Relaxed crystal structures

CuZn8Al15O32 (R-3m), relaxed in r2SCANh:
{"group": "R-3m", "cell": {"a": 11.401, "c": 14.004}, "sites": [["Cu", "3a", 0, 0, 0], ["Zn", "6c", 0, 0, 0.3757], ["Zn", "18h", 0.1664, 0.8336, 0.7075], ["Al", "9e", 0.5, 0, 0], ["Al", "18g", 0.2501, 0, 0.5], ["Al", "18h", 0.0834, 0.9166, 0.1679], ["O", "6c", 0, 0, 0.2371], ["O", "18h", 0.0756, 0.9244, 0.9077], ["O", "18h", 0.0928, 0.9072, 0.4216], ["O", "18h", 0.1665, 0.8335, 0.0979], ["O", "36i", 0.019, 0.2599, 0.2458]]}

Zn8Al15BO32 (R-3m), relaxed in r2SCANh:
{"group": "R-3m", "cell": {"a": 11.363, "c": 13.828}, "sites": [["Zn", "6c", 0, 0, 0.127], ["Zn", "18h", 0.1652, 0.8348, 0.4576], ["Al", "9d", 0.5, 0, 0.5], ["Al", "18f", 0.25, 0, 0], ["Al", "18h", 0.0828, 0.9172, 0.6624], ["B", "3b", 0, 0, 0.5], ["O", "6c", 0, 0, 0.267], ["O", "18h", 0.0702, 0.9298, 0.4203], ["O", "18h", 0.0928, 0.9072, 0.9208], ["O", "18h", 0.1662, 0.8338, 0.0699], ["O", "36i", 0.0178, 0.258, 0.7439]]}

Zn8PdAl15O32 (C2/m), relaxed in r2SCANh:
{"group": "C2/m", "cell": {"a": 11.446, "b": 11.399, "c": 8.132, "beta": 90.56}, "sites": [["Zn", "4i", 0.127, 0, 0.3764], ["Zn", "4i", 0.3773, 0, 0.6232], ["Zn", "8j", 0.1232, 0.2505, 0.1274], ["Pd", "2a", 0, 0, 0], ["Al", "2b", 0, 0.5, 0], ["Al", "4f", 0.25, 0.25, 0.5], ["Al", "4h", 0, 0.2506, 0.5], ["Al", "4i", 0.2538, 0, 0.996], ["Al", "8j", 0.1256, 0.3748, 0.7505], ["Al", "8j", 0.128, 0.1246, 0.7429], ["O", "4i", 0.0228, 0, 0.7336], ["O", "4i", 0.2401, 0, 0.7622], ["O", "4i", 0.2633, 0, 0.2321], ["O", "4i", 0.485, 0, 0.2351], ["O", "8j", 0.0151, 0.2493, 0.7348], ["O", "8j", 0.1245, 0.3617, 0.516], ["O", "8j", 0.1236, 0.3886, 0.986], ["O", "8j", 0.1272, 0.1415, 0.5107], ["O", "8j", 0.1333, 0.1151, 0.9783], ["O", "8j", 0.237, 0.2505, 0.7347]]}

Zn8MnAl15O32 (C2/m), relaxed in r2SCANh:
{"group": "C2/m", "cell": {"a": 11.405, "b": 11.39, "c": 8.121, "beta": 90.32}, "sites": [["Zn", "4i", 0.1262, 0, 0.3773], ["Zn", "4i", 0.3764, 0, 0.6242], ["Zn", "8j", 0.124, 0.2503, 0.1265], ["Mn", "2a", 0, 0, 0], ["Al", "2b", 0, 0.5, 0], ["Al", "4f", 0.25, 0.25, 0.5], ["Al", "4h", 0, 0.2508, 0.5], ["Al", "4i", 0.2518, 0, 0.9977], ["Al", "8j", 0.1261, 0.1243, 0.7447], ["Al", "8j", 0.1255, 0.3749, 0.7504], ["O", "4i", 0.0198, 0, 0.7417], ["O", "4i", 0.2385, 0, 0.7641], ["O", "4i", 0.2632, 0, 0.2331], ["O", "4i", 0.4854, 0, 0.2348], ["O", "8j", 0.0145, 0.2499, 0.7348], ["O", "8j", 0.1248, 0.3618, 0.5157], ["O", "8j", 0.1245, 0.3886, 0.9857], ["O", "8j", 0.1275, 0.1125, 0.9816], ["O", "8j", 0.1267, 0.1412, 0.5119], ["O", "8j", 0.2365, 0.25, 0.7355]]}

Zn8Al15MoO32 (R-3m), relaxed in r2SCANh:
{"group": "R-3m", "cell": {"a": 11.414, "c": 14.147}, "sites": [["Zn", "6c", 0, 0, 0.1222], ["Zn", "18h", 0.1661, 0.8339, 0.2069], ["Al", "9d", 0.5, 0, 0.5], ["Al", "18f", 0.2502, 0, 0], ["Al", "18h", 0.0837, 0.9163, 0.6722], ["Mo", "3b", 0, 0, 0.5], ["O", "6c", 0, 0, 0.2597], ["O", "18h", 0.0778, 0.9222, 0.4], ["O", "18h", 0.0928, 0.9072, 0.9223], ["O", "18h", 0.1657, 0.8343, 0.5986], ["O", "36i", 0.0196, 0.2611, 0.7473]]}

Zn8Al15CrO32 (R-3m), relaxed in r2SCANh:
{"group": "R-3m", "cell": {"a": 11.404, "c": 14.022}, "sites": [["Zn", "6c", 0, 0, 0.1241], ["Zn", "18h", 0.1663, 0.8337, 0.2076], ["Al", "9d", 0.5, 0, 0.5], ["Al", "18f", 0.2501, 0, 0], ["Al", "18h", 0.0835, 0.9165, 0.6685], ["Cr", "3b", 0, 0, 0.5], ["O", "6c", 0, 0, 0.2626], ["O", "18h", 0.0755, 0.9245, 0.4074], ["O", "18h", 0.0928, 0.9072, 0.9217], ["O", "18h", 0.1664, 0.8336, 0.5979], ["O", "36i", 0.0192, 0.26, 0.746]]}

Zn8Al15RhO32 (R-3m), relaxed in r2SCANh:
{"group": "R-3m", "cell": {"a": 11.406, "c": 14.072}, "sites": [["Zn", "6c", 0, 0, 0.1233], ["Zn", "18h", 0.1664, 0.8336, 0.2069], ["Al", "9d", 0.5, 0, 0.5], ["Al", "18f", 0.2502, 0, 0], ["Al", "18h", 0.0836, 0.9164, 0.6699], ["Rh", "3b", 0, 0, 0.5], ["O", "6c", 0, 0, 0.2613], ["O", "18h", 0.0766, 0.9234, 0.4038], ["O", "18h", 0.0928, 0.9072, 0.922], ["O", "18h", 0.1661, 0.8339, 0.5982], ["O", "36i", 0.0192, 0.2604, 0.7465]]}

Zn8GaAl15O32 (R-3m), relaxed in r2SCANh:
{"group": "R-3m", "cell": {"a": 11.408, "c": 14.011}, "sites": [["Zn", "6c", 0, 0, 0.3758], ["Zn", "18h", 0.1662, 0.8338, 0.7078], ["Ga", "3a", 0, 0, 0], ["Al", "9e", 0.5, 0, 0], ["Al", "18g", 0.25, 0, 0.5], ["Al", "18h", 0.0835, 0.9165, 0.1682], ["O", "6c", 0, 0, 0.2371], ["O", "18h", 0.0756, 0.9244, 0.9081], ["O", "18h", 0.0928, 0.9072, 0.4216], ["O", "18h", 0.1665, 0.8335, 0.0978], ["O", "36i", 0.0192, 0.26, 0.2459]]}
